Relaxed structures from a DFT study of these cases:
- cleavage on the (001) plane of TiAl3 (I4/mmm); D022 structure
- the (001) surface of TiAl3 (I4/mmm); D022 structure, cut between atomic planes 2.14 Å apart, with Al outermost on one side and Ti and Al on the other

They can include metastable forms, forms that only their symmetry keeps from distorting, and reference structures, such as a clean host or a free molecule. Many lattices were held, and may come from another functional. Learned potentials proposed many of the starting structures, and made any amorphous part.

The crystal (TiAl3), relaxed in r2SCAN with the lattice free:
{"group": "I4/mmm", "cell": {"a": 3.821, "c": 8.559}, "sites": [["Al", "2b", 0, 0, 0.5], ["Al", "4d", 0, 0.5, 0.25], ["Ti", "2a", 0, 0, 0]]}

A slab (12 Al and 4 Ti atoms), relaxed in r2SCAN with the first 4 atoms held:
16
Lattice="3.821 0 0 0 3.821 0 0 0 27.5" pbc="T T F"
Al 1.911 0 12.67
Al 0 1.911 12.67
Al 0 0 14.809
Ti 1.911 1.911 14.809
Al 0 0 6.237
Ti 1.911 1.911 6.266
Al 1.911 0 8.377
Al 0 1.911 8.377
Ti 0 0 10.536
Al 1.911 1.911 10.524
Al 1.911 0 16.938
Al 0 1.911 16.938
Al 1.911 1.911 18.987
Ti 0 0 19.101
Al 1.911 0 21.085
Al 0 1.911 21.085

A slab (12 Al and 4 Ti atoms), relaxed in r2SCAN with the first 4 atoms held:
16
Lattice="3.821 0 0 0 3.821 0 0 0 27.5" pbc="T T F"
Al 3.821 1.91 12.67
Al 1.91 3.82 12.67
Ti 1.91 1.91 14.809
Al 3.821 3.82 14.809
Al 1.91 1.91 6.36
Ti 3.821 3.82 6.633
Al 3.821 1.91 8.502
Al 1.91 3.82 8.502
Ti 3.821 3.82 10.471
Al 1.91 1.91 10.605
Al 3.821 1.91 16.937
Al 1.91 3.82 16.937
Al 1.91 1.91 18.987
Ti 3.821 3.82 19.094
Al 3.821 1.91 21.082
Al 1.91 3.82 21.082

The crystal (TiAl3), relaxed in PBEsol with the lattice free:
{"group": "I4/mmm", "cell": {"a": 3.817, "c": 8.558}, "sites": [["Al", "2b", 0, 0, 0.5], ["Al", "4d", 0, 0.5, 0.25], ["Ti", "2a", 0, 0, 0]]}

The crystal (TiAl3), relaxed in RPBE with the lattice free:
{"group": "I4/mmm", "cell": {"a": 3.872, "c": 8.676}, "sites": [["Al", "2b", 0, 0, 0.5], ["Al", "4d", 0, 0.5, 0.25], ["Ti", "2a", 0, 0, 0]]}
